Relaxed structures: Y3GeTe2

Films of Y3GeTe2 with (100) faces were cut to different thicknesses. Each has the bulk's composition, and bare surfaces. Indices refer to the conventional cell of the ordered crystal (Immm). On the cubic axes of the simpler crystal in which Ge and Te aren't told apart, (100) is of the type {110}. The in-plane lattice was held at the bulk's, and all atoms relaxed.

Y3GeTe2 (Immm), relaxed in PBEsol:
{"group": "Immm", "cell": {"a": 4.218, "b": 5.978, "c": 12.871}, "sites": [["Ge", "2d", 0, 0.5, 0], ["Te", "4j", 0, 0.5, 0.3266], ["Y", "2a", 0, 0, 0], ["Y", "4i", 0, 0, 0.3524]]}

The (100) surface of Y3GeTe2 (Immm), 4.2 Å film, relaxed in r2SCAN:
12
Lattice="13.0907 0 0 0 6.0565 0 0 0 15.1094" pbc="T T F"
Te 2.259 0 6.101
Te 10.832 0 6.101
Ge 6.545 0 6.606
Y 2.156 3.028 6.866
Y 10.935 3.028 6.866
Y 6.545 3.028 7.033
Y 0 0 8.076
Y 4.39 0 8.243
Y 8.701 0 8.243
Ge 0 3.028 8.503
Te 4.287 3.028 9.009
Te 8.804 3.028 9.009

The (100) surface of Y3GeTe2 (Immm), 4.2 Å film, relaxed in PBEsol:
12
Lattice="12.8709 0 0 0 5.9783 0 0 0 15.1094" pbc="T T F"
Te 2.225 0 6.096
Te 10.646 0 6.096
Ge 6.435 0 6.612
Y 2.14 2.989 6.848
Y 10.731 2.989 6.848
Y 6.435 2.989 7.036
Y 0 0 8.073
Y 4.295 0 8.262
Y 8.575 0 8.262
Ge 0 2.989 8.497
Te 4.21 2.989 9.013
Te 8.661 2.989 9.013

The (100) surface of Y3GeTe2 (Immm), 6.3 Å film, relaxed in r2SCAN:
18
Lattice="13.0907 0 0 0 6.0565 0 0 0 17.2187" pbc="T T F"
Te 2.202 0 6.355
Ge 6.545 0 6.428
Te 10.888 0 6.355
Y 6.545 3.028 6.558
Y 2.043 3.028 6.738
Y 11.048 3.028 6.738
Y 0 0 8.609
Y 4.633 0 8.609
Y 8.458 0 8.609
Ge 0 3.028 8.609
Te 4.345 3.028 8.609
Te 8.746 3.028 8.609
Y 2.043 3.028 10.481
Y 11.048 3.028 10.481
Y 6.545 3.028 10.661
Ge 6.545 0 10.791
Te 2.202 0 10.864
Te 10.888 0 10.864

The (100) surface of Y3GeTe2 (Immm), 6.3 Å film, relaxed in PBEsol:
18
Lattice="12.8709 0 0 0 5.9783 0 0 0 17.2187" pbc="T T F"
Te 2.175 0 6.365
Te 10.696 0 6.365
Ge 6.435 0 6.469
Y 6.435 2.989 6.572
Y 2.045 2.989 6.763
Y 10.826 2.989 6.763
Y 0 0 8.609
Y 4.471 0 8.609
Y 8.4 0 8.609
Ge 0 2.989 8.609
Te 4.309 2.989 8.609
Te 8.562 2.989 8.609
Y 2.045 2.989 10.456
Y 10.826 2.989 10.456
Y 6.435 2.989 10.647
Ge 6.435 0 10.75
Te 2.175 0 10.854
Te 10.696 0 10.854

The (100) surface of Y3GeTe2 (Immm), 8.4 Å film, relaxed in r2SCAN:
24
Lattice="13.0907 0 0 0 6.0565 0 0 0 19.3281" pbc="T T F"
Te 2.167 0 6.263
Te 10.924 0 6.263
Ge 6.545 0 6.367
Y 6.545 3.028 6.684
Y 2.001 3.028 6.844
Y 11.09 3.028 6.844
Y 4.588 0 8.382
Y 8.503 0 8.382
Y 0 0 8.478
Ge 0 3.028 8.718
Te 4.287 3.028 8.71
Te 8.804 3.028 8.71
Te 2.258 0 10.618
Ge 6.545 0 10.61
Te 10.832 0 10.618
Y 1.957 3.028 10.946
Y 6.545 3.028 10.85
Y 11.133 3.028 10.946
Y 4.544 0 12.484
Y 8.546 0 12.484
Y 0 0 12.644
Ge 0 3.028 12.961
Te 4.378 3.028 13.065
Te 8.712 3.028 13.065

The (100) surface of Y3GeTe2 (Immm), 8.4 Å film, relaxed in PBEsol:
24
Lattice="12.8709 0 0 0 5.9783 0 0 0 19.3281" pbc="T T F"
Te 2.129 0 6.284
Te 10.742 0 6.284
Ge 6.435 0 6.401
Y 6.435 2.989 6.747
Y 1.97 2.989 6.864
Y 10.9 2.989 6.864
Y 4.48 0 8.401
Y 8.391 0 8.401
Y 0 0 8.496
Te 4.205 2.989 8.743
Te 8.666 2.989 8.743
Ge 0 2.989 8.75
Te 2.23 0 10.585
Ge 6.435 0 10.578
Te 10.64 0 10.585
Y 6.435 2.989 10.832
Y 1.956 2.989 10.927
Y 10.915 2.989 10.927
Y 4.465 0 12.464
Y 8.406 0 12.464
Y 0 0 12.581
Ge 0 2.989 12.927
Te 4.307 2.989 13.044
Te 8.564 2.989 13.044
